Relaxed structures from a DFT study of BuPO3H2 adsorbed on TiN(111), with a full layer of O in the places of the next N

They can include metastable forms and reference structures, such as a clean host or a free molecule. Learned potentials proposed many of the starting structures, and made any amorphous part.

A slab (C4H11N57O41PTi76), relaxed in r2SCAN+rVV10 with the first 76 atoms held:
190
Lattice="13.0203 0 0 -6.5102 11.2759 0 0 0 33" pbc="T T F"
O 1.713 0.198 5
O 6.853 0.791 5
O 11.992 1.385 5
O 4.112 1.978 5
O 9.251 2.572 5
O 1.371 3.165 5
O 6.51 3.759 5
O -1.371 4.352 5
O 3.769 4.946 5
O 8.909 5.539 5
O 1.028 6.133 5
O 6.168 6.726 5
O -1.713 7.319 5
O 3.426 7.913 5
O -4.454 8.506 5
O 0.685 9.1 5
O 5.825 9.693 5
O -2.056 10.287 5
O 3.084 10.88 5
Ti 3.426 0.396 5.95
Ti 8.566 0.989 5.95
Ti 0.685 1.583 5.95
Ti 5.825 2.176 5.95
Ti 10.964 2.769 5.95
Ti 3.084 3.363 5.95
Ti 8.223 3.957 5.95
Ti 0.343 4.55 5.95
Ti 5.482 5.143 5.95
Ti -2.398 5.737 5.95
Ti 2.741 6.33 5.95
Ti 7.881 6.924 5.95
Ti 0 7.517 5.95
Ti 5.14 8.111 5.95
Ti -2.741 8.704 5.95
Ti 2.398 9.298 5.95
Ti -5.482 9.891 5.95
Ti -0.343 10.485 5.95
Ti 4.797 11.078 5.95
N 0 0 7.17
N 5.14 0.594 7.17
N 10.279 1.187 7.17
N 2.398 1.78 7.17
N 7.538 2.374 7.17
N -0.343 2.967 7.17
N 4.797 3.561 7.17
N 9.937 4.154 7.17
N 2.056 4.748 7.17
N 7.195 5.341 7.17
N -0.685 5.935 7.17
N 4.454 6.528 7.17
N -3.426 7.122 7.17
N 1.713 7.715 7.17
N 6.853 8.309 7.17
N -1.028 8.902 7.17
N 4.112 9.495 7.17
N -3.769 10.089 7.17
N 1.371 10.682 7.17
Ti 1.713 0.198 8.389
Ti 6.853 0.791 8.389
Ti 11.992 1.385 8.389
Ti 4.112 1.978 8.389
Ti 9.251 2.572 8.389
Ti 1.371 3.165 8.389
Ti 6.51 3.759 8.389
Ti -1.371 4.352 8.389
Ti 3.769 4.946 8.389
Ti 8.909 5.539 8.389
Ti 1.028 6.133 8.389
Ti 6.168 6.726 8.389
Ti -1.713 7.319 8.389
Ti 3.426 7.913 8.389
Ti -4.454 8.506 8.389
Ti 0.685 9.1 8.389
Ti 5.825 9.693 8.389
Ti -2.056 10.287 8.389
Ti 3.084 10.88 8.389
N 3.416 0.398 9.608
N 8.55 0.987 9.598
N 0.685 1.583 9.607
N 5.824 2.174 9.605
N 10.973 2.769 9.613
N 3.078 3.355 9.61
N 8.231 3.956 9.612
N 0.341 4.542 9.613
N 5.479 5.14 9.61
N -2.399 5.734 9.609
N 2.747 6.347 9.597
N 7.879 6.927 9.611
N -0.002 7.51 9.612
N 5.144 8.112 9.607
N -2.729 8.688 9.597
N 2.406 9.299 9.613
N -5.487 9.897 9.612
N -0.346 10.49 9.609
N 4.806 11.085 9.61
Ti 5.107 0.596 10.82
Ti 10.238 1.183 10.786
Ti 7.529 2.374 10.814
Ti 4.786 3.549 10.825
Ti 9.955 4.148 10.832
Ti 2.073 4.784 10.779
Ti 7.194 5.337 10.793
Ti -0.683 5.91 10.829
Ti 4.457 6.538 10.813
Ti -3.423 7.116 10.821
Ti 1.709 7.72 10.811
Ti 6.855 8.326 10.838
Ti -1.021 8.907 10.816
Ti 4.136 9.514 10.82
Ti -3.746 10.051 10.776
Ti 1.367 10.679 10.812
Ti 0.018 0.039 10.875
Ti 2.356 1.773 10.87
Ti -0.316 2.932 10.877
N 1.746 0.147 12.005
N 11.94 1.38 12.017
N 4.119 1.98 12.043
N 1.391 3.215 12.013
N 3.762 4.954 12.049
N -2.057 10.276 12.048
N 6.846 0.789 12.056
N 9.249 2.559 12.057
N 6.51 3.76 12.057
N -1.371 4.353 12.063
N 8.909 5.537 12.062
N 1.039 6.132 12.057
N 6.17 6.726 12.059
N -1.707 7.309 12.063
N 3.431 7.918 12.058
N -4.446 8.508 12.054
N 0.685 9.098 12.062
N 5.821 9.687 12.055
N 3.078 10.889 12.055
Ti 3.402 0.394 13.181
Ti 11 2.741 13.225
Ti 3.049 3.353 13.203
Ti 0.365 4.51 13.224
Ti -5.473 9.92 13.205
Ti 4.825 11.11 13.215
Ti 8.613 1 13.341
Ti 5.798 2.169 13.317
Ti 8.232 3.955 13.296
Ti 5.484 5.131 13.29
Ti 2.729 6.291 13.331
Ti 7.882 6.921 13.305
Ti -0.006 7.515 13.313
Ti 5.154 8.139 13.347
Ti -2.749 8.707 13.283
Ti 2.411 9.295 13.295
Ti -0.339 10.492 13.306
Ti -2.374 5.711 13.351
O 5.134 0.592 14.228
O 10.286 1.183 14.245
O 7.527 2.365 14.224
O 4.794 3.556 14.219
O 9.931 4.154 14.222
O 2.064 4.737 14.244
O 7.191 5.338 14.23
O -0.681 5.94 14.227
O 4.453 6.534 14.221
O -3.425 7.115 14.228
O 1.719 7.711 14.225
O 6.856 8.303 14.224
O -1.027 8.908 14.228
O 4.11 9.492 14.222
O 1.369 10.688 14.225
O 2.409 1.768 14.332
O -3.772 10.106 14.306
O -0.349 2.979 14.401
O -6.505 11.273 14.355
Ti 0.698 1.579 14.896
H -3.882 10.326 15.704
H 4.259 1.384 16.303
H 3.013 3.497 16.61
H 4.234 5.686 16.64
H 5.535 3.546 16.651
O -4.009 10.499 16.744
O 1.092 1.355 16.753
P 2.312 0.622 17.347
C 3.792 1.599 17.27
C 3.594 3.107 17.452
C 4.933 3.835 17.517
C 4.759 5.347 17.535
H 5.724 5.855 17.561
H 4.458 1.185 18.035
H 3.013 3.311 18.357
H 5.481 3.504 18.406
H 4.181 5.67 18.405
O 2.045 0.42 18.887
H -5.268 11.2 19.087

A slab (C4H11N57O41PTi76), relaxed in r2SCAN+rVV10 with the first 76 atoms held:
190
Lattice="13.0203 0 0 -6.5102 11.2759 0 0 0 33" pbc="T T F"
O 1.713 0.198 5
O 6.853 0.791 5
O 11.992 1.385 5
O 4.112 1.978 5
O 9.251 2.572 5
O 1.371 3.165 5
O 6.51 3.759 5
O -1.371 4.352 5
O 3.769 4.946 5
O 8.909 5.539 5
O 1.028 6.133 5
O 6.168 6.726 5
O -1.713 7.319 5
O 3.426 7.913 5
O -4.454 8.506 5
O 0.685 9.1 5
O 5.825 9.693 5
O -2.056 10.287 5
O 3.084 10.88 5
Ti 3.426 0.396 5.95
Ti 8.566 0.989 5.95
Ti 0.685 1.583 5.95
Ti 5.825 2.176 5.95
Ti 10.964 2.769 5.95
Ti 3.084 3.363 5.95
Ti 8.223 3.957 5.95
Ti 0.343 4.55 5.95
Ti 5.482 5.143 5.95
Ti -2.398 5.737 5.95
Ti 2.741 6.33 5.95
Ti 7.881 6.924 5.95
Ti 0 7.517 5.95
Ti 5.14 8.111 5.95
Ti -2.741 8.704 5.95
Ti 2.398 9.298 5.95
Ti -5.482 9.891 5.95
Ti -0.343 10.485 5.95
Ti 4.797 11.078 5.95
N 0 0 7.17
N 5.14 0.594 7.17
N 10.279 1.187 7.17
N 2.398 1.78 7.17
N 7.538 2.374 7.17
N -0.343 2.967 7.17
N 4.797 3.561 7.17
N 9.937 4.154 7.17
N 2.056 4.748 7.17
N 7.195 5.341 7.17
N -0.685 5.935 7.17
N 4.454 6.528 7.17
N -3.426 7.122 7.17
N 1.713 7.715 7.17
N 6.853 8.309 7.17
N -1.028 8.902 7.17
N 4.112 9.495 7.17
N -3.769 10.089 7.17
N 1.371 10.682 7.17
Ti 1.713 0.198 8.389
Ti 6.853 0.791 8.389
Ti 11.992 1.385 8.389
Ti 4.112 1.978 8.389
Ti 9.251 2.572 8.389
Ti 1.371 3.165 8.389
Ti 6.51 3.759 8.389
Ti -1.371 4.352 8.389
Ti 3.769 4.946 8.389
Ti 8.909 5.539 8.389
Ti 1.028 6.133 8.389
Ti 6.168 6.726 8.389
Ti -1.713 7.319 8.389
Ti 3.426 7.913 8.389
Ti -4.454 8.506 8.389
Ti 0.685 9.1 8.389
Ti 5.825 9.693 8.389
Ti -2.056 10.287 8.389
Ti 3.084 10.88 8.389
N 3.425 0.389 9.611
N 8.572 0.991 9.608
N 0.697 1.567 9.599
N 5.834 2.177 9.614
N 10.959 2.776 9.613
N 3.08 3.369 9.608
N 8.233 3.964 9.61
N 0.332 4.553 9.61
N 5.466 5.141 9.598
N -2.399 5.736 9.607
N 2.739 6.327 9.606
N 7.89 6.923 9.613
N -0.006 7.508 9.61
N 5.147 8.111 9.612
N -2.743 8.698 9.614
N 2.395 9.293 9.611
N -5.483 9.888 9.608
N -0.336 10.501 9.596
N 4.795 11.082 9.61
Ti 5.138 0.597 10.808
Ti 10.285 1.205 10.842
Ti 2.404 1.787 10.816
Ti 7.564 2.394 10.823
Ti -0.319 2.929 10.775
Ti 4.793 3.557 10.807
Ti 2.021 4.747 10.824
Ti 7.153 5.336 10.785
Ti 4.444 6.529 10.811
Ti 1.702 7.701 10.828
Ti 6.872 8.3 10.831
Ti -1.009 8.939 10.778
Ti 4.11 9.493 10.791
Ti -3.77 10.07 10.834
Ti 1.372 10.694 10.811
Ti -6.508 11.271 10.82
Ti 9.958 4.193 10.878
Ti -0.73 5.926 10.872
Ti -3.399 7.086 10.876
N -1.335 4.299 12.007
N 8.854 5.533 12.014
N 1.037 6.138 12.043
N -1.692 7.37 12.01
N 1.722 0.183 12.061
N 6.858 0.796 12.058
N 11.999 1.388 12.057
N 4.112 1.977 12.061
N 9.244 2.566 12.055
N 1.368 3.157 12.052
N 6.504 3.767 12.055
N 3.761 4.942 12.055
N 6.166 6.713 12.056
N 3.427 7.913 12.057
N -4.454 8.505 12.062
N 0.678 9.109 12.05
N 5.825 9.691 12.06
N -2.042 10.286 12.058
N 3.086 10.879 12.059
Ti 10.945 2.803 13.203
Ti 8.261 3.991 13.223
Ti 0.321 4.575 13.179
Ti 7.922 6.894 13.227
Ti -0.042 7.502 13.209
Ti -2.719 8.656 13.224
Ti 3.427 0.388 13.316
Ti 8.577 1.015 13.346
Ti 0.705 1.548 13.251
Ti 5.84 2.175 13.294
Ti 3.086 3.369 13.315
Ti 5.534 5.152 13.334
Ti 2.715 6.324 13.331
Ti 5.147 8.106 13.295
Ti 2.399 9.287 13.289
Ti -0.355 10.442 13.334
Ti 4.8 11.075 13.312
Ti -5.456 9.858 13.353
O 5.147 0.59 14.224
O 10.284 1.179 14.221
O 2.406 1.787 14.226
O 7.535 2.37 14.22
O 4.794 3.565 14.222
O 2.053 4.745 14.223
O 7.202 5.338 14.243
O 4.444 6.518 14.222
O 1.711 7.708 14.212
O 6.846 8.304 14.22
O -1.022 8.891 14.243
O 4.109 9.493 14.226
O -3.764 10.093 14.226
O 1.369 10.686 14.223
O 6.51 11.264 14.226
O -0.342 2.977 14.34
O -0.683 5.928 14.331
O 9.94 4.151 14.358
O -3.433 7.131 14.388
Ti -2.388 5.738 14.935
H -0.394 3.172 15.361
H 0.867 6.174 16.564
H 1.481 9.193 16.588
O -0.564 3.616 16.729
O -2.091 5.657 16.772
H 2.556 7.815 16.799
C 2.111 8.67 17.311
P -0.885 4.892 17.432
H -0.574 7.929 17.525
C 0.467 6.044 17.574
H 2.926 9.341 17.588
H 1.241 5.532 18.157
C 0.088 7.387 18.209
C 1.305 8.253 18.533
O -1.315 4.626 18.936
H -1.789 3.793 19.042
H -0.482 7.208 19.124
H 0.953 9.145 19.059
H 1.947 7.714 19.24

A slab (C4H11N57O41PTi76), relaxed in r2SCAN+rVV10 with the first 76 atoms held:
190
Lattice="13.0203 0 0 -6.5102 11.2759 0 0 0 33" pbc="T T F"
O 1.713 0.198 5
O 6.853 0.791 5
O 11.992 1.385 5
O 4.112 1.978 5
O 9.251 2.572 5
O 1.371 3.165 5
O 6.51 3.759 5
O -1.371 4.352 5
O 3.769 4.946 5
O 8.909 5.539 5
O 1.028 6.133 5
O 6.168 6.726 5
O -1.713 7.319 5
O 3.426 7.913 5
O -4.454 8.506 5
O 0.685 9.1 5
O 5.825 9.693 5
O -2.056 10.287 5
O 3.084 10.88 5
Ti 3.426 0.396 5.95
Ti 8.566 0.989 5.95
Ti 0.685 1.583 5.95
Ti 5.825 2.176 5.95
Ti 10.964 2.769 5.95
Ti 3.084 3.363 5.95
Ti 8.223 3.957 5.95
Ti 0.343 4.55 5.95
Ti 5.482 5.143 5.95
Ti -2.398 5.737 5.95
Ti 2.741 6.33 5.95
Ti 7.881 6.924 5.95
Ti 0 7.517 5.95
Ti 5.14 8.111 5.95
Ti -2.741 8.704 5.95
Ti 2.398 9.298 5.95
Ti -5.482 9.891 5.95
Ti -0.343 10.485 5.95
Ti 4.797 11.078 5.95
N 0 0 7.17
N 5.14 0.594 7.17
N 10.279 1.187 7.17
N 2.398 1.78 7.17
N 7.538 2.374 7.17
N -0.343 2.967 7.17
N 4.797 3.561 7.17
N 9.937 4.154 7.17
N 2.056 4.748 7.17
N 7.195 5.341 7.17
N -0.685 5.935 7.17
N 4.454 6.528 7.17
N -3.426 7.122 7.17
N 1.713 7.715 7.17
N 6.853 8.309 7.17
N -1.028 8.902 7.17
N 4.112 9.495 7.17
N -3.769 10.089 7.17
N 1.371 10.682 7.17
Ti 1.713 0.198 8.389
Ti 6.853 0.791 8.389
Ti 11.992 1.385 8.389
Ti 4.112 1.978 8.389
Ti 9.251 2.572 8.389
Ti 1.371 3.165 8.389
Ti 6.51 3.759 8.389
Ti -1.371 4.352 8.389
Ti 3.769 4.946 8.389
Ti 8.909 5.539 8.389
Ti 1.028 6.133 8.389
Ti 6.168 6.726 8.389
Ti -1.713 7.319 8.389
Ti 3.426 7.913 8.389
Ti -4.454 8.506 8.389
Ti 0.685 9.1 8.389
Ti 5.825 9.693 8.389
Ti -2.056 10.287 8.389
Ti 3.084 10.88 8.389
N 3.423 0.403 9.61
N 8.562 0.996 9.613
N 0.694 1.59 9.607
N 5.819 2.181 9.613
N 10.946 2.766 9.598
N 3.085 3.362 9.607
N 8.222 3.957 9.608
N 0.351 4.551 9.611
N 5.478 5.135 9.614
N -2.394 5.736 9.611
N 2.743 6.319 9.61
N 7.877 6.916 9.612
N 0 7.512 9.608
N 5.147 8.126 9.598
N -2.741 8.708 9.611
N 2.397 9.291 9.613
N -5.483 9.892 9.606
N -0.331 10.471 9.597
N 4.804 11.078 9.608
Ti 0.02 0.026 10.819
Ti 5.164 0.557 10.778
Ti 10.282 1.177 10.818
Ti 7.512 2.386 10.832
Ti -0.385 2.966 10.779
Ti 9.932 4.154 10.819
Ti 7.18 5.324 10.834
Ti -0.672 5.924 10.836
Ti 4.471 6.567 10.785
Ti -3.428 7.123 10.793
Ti 1.72 7.686 10.817
Ti 6.86 8.316 10.814
Ti -1.017 8.895 10.815
Ti 4.111 9.501 10.814
Ti -3.773 10.102 10.825
Ti 1.378 10.684 10.81
Ti 2.414 1.821 10.872
Ti 4.754 3.555 10.877
Ti 2.082 4.711 10.874
N 1.715 0.189 12.043
N 11.985 1.388 12.049
N 4.147 1.933 12.012
N 1.314 3.16 12.006
N 3.793 4.992 12.017
N -2.043 10.288 12.049
N 6.848 0.779 12.057
N 9.24 2.571 12.063
N 6.513 3.757 12.064
N -1.372 4.343 12.053
N 8.908 5.538 12.062
N 1.028 6.139 12.055
N 6.16 6.733 12.057
N -1.713 7.316 12.059
N 3.439 7.911 12.055
N -4.451 8.503 12.057
N 0.689 9.092 12.058
N 5.828 9.698 12.057
N 3.084 10.881 12.062
Ti 3.439 0.424 13.205
Ti 0.701 1.605 13.181
Ti 5.784 2.177 13.223
Ti 0.37 4.522 13.203
Ti 5.444 5.123 13.223
Ti 2.761 6.292 13.217
Ti 8.575 0.991 13.314
Ti 10.98 2.774 13.282
Ti -2.392 5.733 13.302
Ti 7.881 6.916 13.3
Ti 0.025 7.489 13.347
Ti 5.131 8.065 13.343
Ti -2.748 8.703 13.288
Ti 2.397 9.287 13.289
Ti -5.469 9.916 13.312
Ti -0.365 10.514 13.336
Ti 4.81 11.071 13.307
Ti 8.195 3.947 13.357
O 0.003 0.002 14.229
O 5.128 0.59 14.244
O 10.285 1.181 14.229
O 7.543 2.365 14.226
O 9.931 4.152 14.229
O 7.202 5.344 14.223
O -0.687 5.933 14.223
O 4.451 6.523 14.244
O -3.425 7.124 14.23
O 1.714 7.715 14.223
O 6.854 8.317 14.226
O -1.018 8.899 14.221
O 4.12 9.492 14.225
O -3.767 10.091 14.218
O 1.365 10.678 14.225
O 2.387 1.773 14.333
O -0.325 2.961 14.305
O 4.812 3.557 14.403
O 2.055 4.743 14.354
Ti 3.076 3.35 14.895
H -0.086 2.988 15.725
H 1.035 0.418 16.301
H 3.487 0.346 16.614
H -1.834 9.416 16.615
H -4.34 9.468 16.625
O 0.127 3.042 16.755
O 2.681 3.122 16.755
C 1.465 0.695 17.27
C 2.844 0.055 17.45
P 1.421 2.467 17.353
H -2.499 8.053 17.51
C -2.406 9.14 17.504
C -3.772 9.809 17.495
H 0.757 0.349 18.032
H 3.322 0.424 18.363
H -1.824 9.436 18.381
H -4.346 9.514 18.38
O 1.394 2.8 18.892
H 1.422 3.743 19.093

A slab (C4H11N57O41PTi76), relaxed in r2SCAN+rVV10 with the first 76 atoms held:
190
Lattice="13.0203 0 0 -6.5102 11.2759 0 0 0 33" pbc="T T F"
O 1.713 0.198 5
O 6.853 0.791 5
O 11.992 1.385 5
O 4.112 1.978 5
O 9.251 2.572 5
O 1.371 3.165 5
O 6.51 3.759 5
O -1.371 4.352 5
O 3.769 4.946 5
O 8.909 5.539 5
O 1.028 6.133 5
O 6.168 6.726 5
O -1.713 7.319 5
O 3.426 7.913 5
O -4.454 8.506 5
O 0.685 9.1 5
O 5.825 9.693 5
O -2.056 10.287 5
O 3.084 10.88 5
Ti 3.426 0.396 5.95
Ti 8.566 0.989 5.95
Ti 0.685 1.583 5.95
Ti 5.825 2.176 5.95
Ti 10.964 2.769 5.95
Ti 3.084 3.363 5.95
Ti 8.223 3.957 5.95
Ti 0.343 4.55 5.95
Ti 5.482 5.143 5.95
Ti -2.398 5.737 5.95
Ti 2.741 6.33 5.95
Ti 7.881 6.924 5.95
Ti 0 7.517 5.95
Ti 5.14 8.111 5.95
Ti -2.741 8.704 5.95
Ti 2.398 9.298 5.95
Ti -5.482 9.891 5.95
Ti -0.343 10.485 5.95
Ti 4.797 11.078 5.95
N 0 0 7.17
N 5.14 0.594 7.17
N 10.279 1.187 7.17
N 2.398 1.78 7.17
N 7.538 2.374 7.17
N -0.343 2.967 7.17
N 4.797 3.561 7.17
N 9.937 4.154 7.17
N 2.056 4.748 7.17
N 7.195 5.341 7.17
N -0.685 5.935 7.17
N 4.454 6.528 7.17
N -3.426 7.122 7.17
N 1.713 7.715 7.17
N 6.853 8.309 7.17
N -1.028 8.902 7.17
N 4.112 9.495 7.17
N -3.769 10.089 7.17
N 1.371 10.682 7.17
Ti 1.713 0.198 8.389
Ti 6.853 0.791 8.389
Ti 11.992 1.385 8.389
Ti 4.112 1.978 8.389
Ti 9.251 2.572 8.389
Ti 1.371 3.165 8.389
Ti 6.51 3.759 8.389
Ti -1.371 4.352 8.389
Ti 3.769 4.946 8.389
Ti 8.909 5.539 8.389
Ti 1.028 6.133 8.389
Ti 6.168 6.726 8.389
Ti -1.713 7.319 8.389
Ti 3.426 7.913 8.389
Ti -4.454 8.506 8.389
Ti 0.685 9.1 8.389
Ti 5.825 9.693 8.389
Ti -2.056 10.287 8.389
Ti 3.084 10.88 8.389
N 3.422 0.4 9.615
N 8.548 0.985 9.599
N 0.686 1.581 9.607
N 5.823 2.178 9.607
N 10.973 2.77 9.611
N 3.079 3.354 9.614
N 8.227 3.956 9.61
N 0.345 4.538 9.608
N 5.479 5.136 9.613
N -2.399 5.731 9.607
N 2.749 6.347 9.598
N 7.879 6.929 9.612
N -0.002 7.51 9.613
N 5.139 8.113 9.607
N -2.73 8.691 9.597
N 2.407 9.298 9.607
N -5.486 9.899 9.612
N -0.347 10.49 9.612
N 4.806 11.085 9.61
Ti 5.12 0.606 10.837
Ti 10.238 1.185 10.777
Ti 7.535 2.374 10.818
Ti 4.779 3.544 10.833
Ti 9.948 4.14 10.837
Ti 2.073 4.787 10.783
Ti 7.196 5.343 10.792
Ti -0.678 5.904 10.817
Ti 4.463 6.535 10.812
Ti -3.414 7.114 10.813
Ti 1.713 7.722 10.808
Ti 6.847 8.323 10.831
Ti -1.023 8.902 10.808
Ti 4.132 9.525 10.826
Ti -3.745 10.051 10.779
Ti 1.374 10.671 10.816
Ti 0.015 0.041 10.877
Ti 2.355 1.773 10.875
Ti -0.318 2.929 10.874
N 1.748 0.151 12.012
N 11.933 1.377 12.008
N 1.395 3.215 12.011
N -1.369 4.362 12.049
N 5.83 9.681 12.048
N 6.836 0.79 12.061
N 4.113 1.977 12.064
N 9.25 2.563 12.054
N 6.509 3.757 12.06
N 3.762 4.953 12.055
N 8.908 5.535 12.059
N 1.041 6.131 12.052
N 6.169 6.723 12.059
N -1.711 7.312 12.056
N 3.43 7.918 12.057
N -4.442 8.508 12.054
N 0.686 9.101 12.06
N -2.063 10.273 12.059
N 3.08 10.883 12.054
Ti 3.378 0.403 13.225
Ti 8.532 0.986 13.247
Ti 11.005 2.765 13.191
Ti 3.041 3.339 13.224
Ti 0.362 4.505 13.219
Ti -5.474 9.932 13.221
Ti 4.838 11.084 13.187
Ti 8.23 3.951 13.307
Ti 5.482 5.139 13.296
Ti -2.375 5.711 13.34
Ti 2.73 6.284 13.337
Ti 7.877 6.923 13.293
Ti -0.002 7.504 13.282
Ti 5.155 8.136 13.332
Ti -2.769 8.735 13.342
Ti 2.41 9.292 13.318
Ti -0.344 10.482 13.317
Ti 5.788 2.17 13.362
O 5.143 0.585 14.225
O 7.528 2.375 14.226
O 4.8 3.567 14.222
O 9.935 4.151 14.222
O 2.05 4.743 14.241
O 7.198 5.339 14.226
O -0.681 5.933 14.217
O 4.452 6.535 14.223
O -3.416 7.117 14.223
O 1.721 7.712 14.222
O 6.856 8.304 14.22
O -1.033 8.893 14.225
O 4.109 9.495 14.225
O -3.776 10.088 14.243
O 1.372 10.671 14.226
O 10.288 1.186 14.333
O -0.346 2.964 14.339
O 2.405 1.779 14.389
O 6.508 11.272 14.353
Ti 0.677 1.581 14.94
H 10.482 1.166 15.353
H -1.104 3.95 16.596
H -1.518 6.417 16.608
O 10.945 1.125 16.712
O 0.441 1.556 16.788
H -2.997 5.524 16.954
C -1.999 5.758 17.332
C -1.189 4.487 17.547
P 12.155 1.188 17.58
H 5.871 10.319 17.71
H -0.167 4.738 17.853
H 10.194 3.289 18.261
H -2.115 6.311 18.267
O 5.946 11.08 18.299
C -1.828 3.585 18.597
C -1.027 2.326 18.947
H -0.021 2.573 19.298
H -1.966 4.155 19.522
H 11.499 1.766 19.744

A slab (C4H11N57O41PTi76), relaxed in r2SCAN+rVV10 with the first 76 atoms held:
190
Lattice="13.0203 0 0 -6.5102 11.2759 0 0 0 33" pbc="T T F"
O 1.713 0.198 5
O 6.853 0.791 5
O 11.992 1.385 5
O 4.112 1.978 5
O 9.251 2.572 5
O 1.371 3.165 5
O 6.51 3.759 5
O -1.371 4.352 5
O 3.769 4.946 5
O 8.909 5.539 5
O 1.028 6.133 5
O 6.168 6.726 5
O -1.713 7.319 5
O 3.426 7.913 5
O -4.454 8.506 5
O 0.685 9.1 5
O 5.825 9.693 5
O -2.056 10.287 5
O 3.084 10.88 5
Ti 3.426 0.396 5.95
Ti 8.566 0.989 5.95
Ti 0.685 1.583 5.95
Ti 5.825 2.176 5.95
Ti 10.964 2.769 5.95
Ti 3.084 3.363 5.95
Ti 8.223 3.957 5.95
Ti 0.343 4.55 5.95
Ti 5.482 5.143 5.95
Ti -2.398 5.737 5.95
Ti 2.741 6.33 5.95
Ti 7.881 6.924 5.95
Ti 0 7.517 5.95
Ti 5.14 8.111 5.95
Ti -2.741 8.704 5.95
Ti 2.398 9.298 5.95
Ti -5.482 9.891 5.95
Ti -0.343 10.485 5.95
Ti 4.797 11.078 5.95
N 0 0 7.17
N 5.14 0.594 7.17
N 10.279 1.187 7.17
N 2.398 1.78 7.17
N 7.538 2.374 7.17
N -0.343 2.967 7.17
N 4.797 3.561 7.17
N 9.937 4.154 7.17
N 2.056 4.748 7.17
N 7.195 5.341 7.17
N -0.685 5.935 7.17
N 4.454 6.528 7.17
N -3.426 7.122 7.17
N 1.713 7.715 7.17
N 6.853 8.309 7.17
N -1.028 8.902 7.17
N 4.112 9.495 7.17
N -3.769 10.089 7.17
N 1.371 10.682 7.17
Ti 1.713 0.198 8.389
Ti 6.853 0.791 8.389
Ti 11.992 1.385 8.389
Ti 4.112 1.978 8.389
Ti 9.251 2.572 8.389
Ti 1.371 3.165 8.389
Ti 6.51 3.759 8.389
Ti -1.371 4.352 8.389
Ti 3.769 4.946 8.389
Ti 8.909 5.539 8.389
Ti 1.028 6.133 8.389
Ti 6.168 6.726 8.389
Ti -1.713 7.319 8.389
Ti 3.426 7.913 8.389
Ti -4.454 8.506 8.389
Ti 0.685 9.1 8.389
Ti 5.825 9.693 8.389
Ti -2.056 10.287 8.389
Ti 3.084 10.88 8.389
N 3.416 0.399 9.611
N 8.549 0.987 9.597
N 0.686 1.583 9.607
N 5.822 2.173 9.607
N 10.974 2.769 9.612
N 3.079 3.354 9.612
N 8.23 3.956 9.613
N 0.341 4.544 9.614
N 5.478 5.138 9.612
N -2.399 5.733 9.608
N 2.747 6.346 9.596
N 7.879 6.927 9.609
N -0.001 7.511 9.611
N 5.145 8.112 9.607
N -2.729 8.689 9.599
N 2.407 9.299 9.613
N -5.486 9.898 9.612
N -0.347 10.491 9.609
N 4.807 11.086 9.608
Ti 5.103 0.594 10.831
Ti 10.237 1.183 10.783
Ti 7.528 2.374 10.812
Ti 4.785 3.546 10.833
Ti 9.956 4.145 10.831
Ti 2.076 4.785 10.78
Ti 7.193 5.34 10.79
Ti -0.687 5.915 10.834
Ti 4.456 6.54 10.809
Ti -3.424 7.117 10.82
Ti 1.713 7.718 10.809
Ti 6.859 8.326 10.837
Ti -1.021 8.907 10.816
Ti 4.138 9.516 10.819
Ti -3.744 10.052 10.775
Ti 1.367 10.677 10.806
Ti 0.021 0.039 10.874
Ti 2.355 1.772 10.877
Ti -0.314 2.932 10.876
N 1.752 0.146 12.007
N 11.937 1.38 12.009
N 1.394 3.216 12.013
N 5.817 9.688 12.046
N 6.845 0.788 12.057
N 4.12 1.983 12.052
N 9.249 2.559 12.055
N 6.51 3.758 12.059
N -1.371 4.35 12.063
N 3.762 4.954 12.054
N 8.91 5.537 12.06
N 1.042 6.13 12.059
N 6.171 6.724 12.057
N -1.704 7.304 12.061
N 3.431 7.917 12.056
N -4.447 8.508 12.054
N 0.685 9.098 12.061
N -2.06 10.28 12.056
N 3.077 10.888 12.051
Ti 3.4 0.426 13.197
Ti 11.004 2.738 13.226
Ti 3.039 3.339 13.223
Ti 0.364 4.5 13.224
Ti -2.717 8.669 13.249
Ti -5.502 9.921 13.187
Ti 4.83 11.112 13.214
Ti 8.615 0.997 13.332
Ti 5.796 2.171 13.344
Ti 8.23 3.952 13.292
Ti 5.481 5.134 13.294
Ti 2.729 6.284 13.338
Ti 7.883 6.923 13.312
Ti 0.003 7.507 13.315
Ti 5.151 8.137 13.33
Ti 2.415 9.295 13.289
Ti -0.338 10.488 13.315
Ti -2.373 5.703 13.355
O 5.141 0.586 14.223
O 10.287 1.179 14.243
O 7.531 2.364 14.222
O 4.801 3.562 14.219
O 9.93 4.149 14.22
O 2.058 4.739 14.243
O 7.194 5.341 14.224
O -0.681 5.938 14.226
O 4.455 6.536 14.223
O -3.427 7.11 14.226
O 1.723 7.713 14.225
O 6.856 8.304 14.221
O -1.019 8.906 14.227
O 4.114 9.497 14.213
O 1.372 10.685 14.224
O -3.777 10.092 14.337
O -6.504 11.274 14.337
O 2.397 1.775 14.356
O -0.346 2.97 14.385
Ti 0.684 1.573 14.947
H -3.922 10.233 15.349
H 3.886 7.872 16.531
H 2.896 9.317 16.712
H 6.04 9.328 16.696
O -4.266 10.603 16.722
O 0.722 1.37 16.801
H 5.035 10.758 16.858
C 3.431 8.542 17.264
C 5.53 9.965 17.427
P 1.368 0.171 17.582
H 2.697 7.967 17.831
C 4.483 9.149 18.181
C 6.554 10.574 18.391
H 3.103 0.971 18.567
H 4.989 8.355 18.742
O 2.177 0.813 18.787
H 4 9.792 18.926
H 7.03 9.794 18.993
H 6.074 11.271 19.085
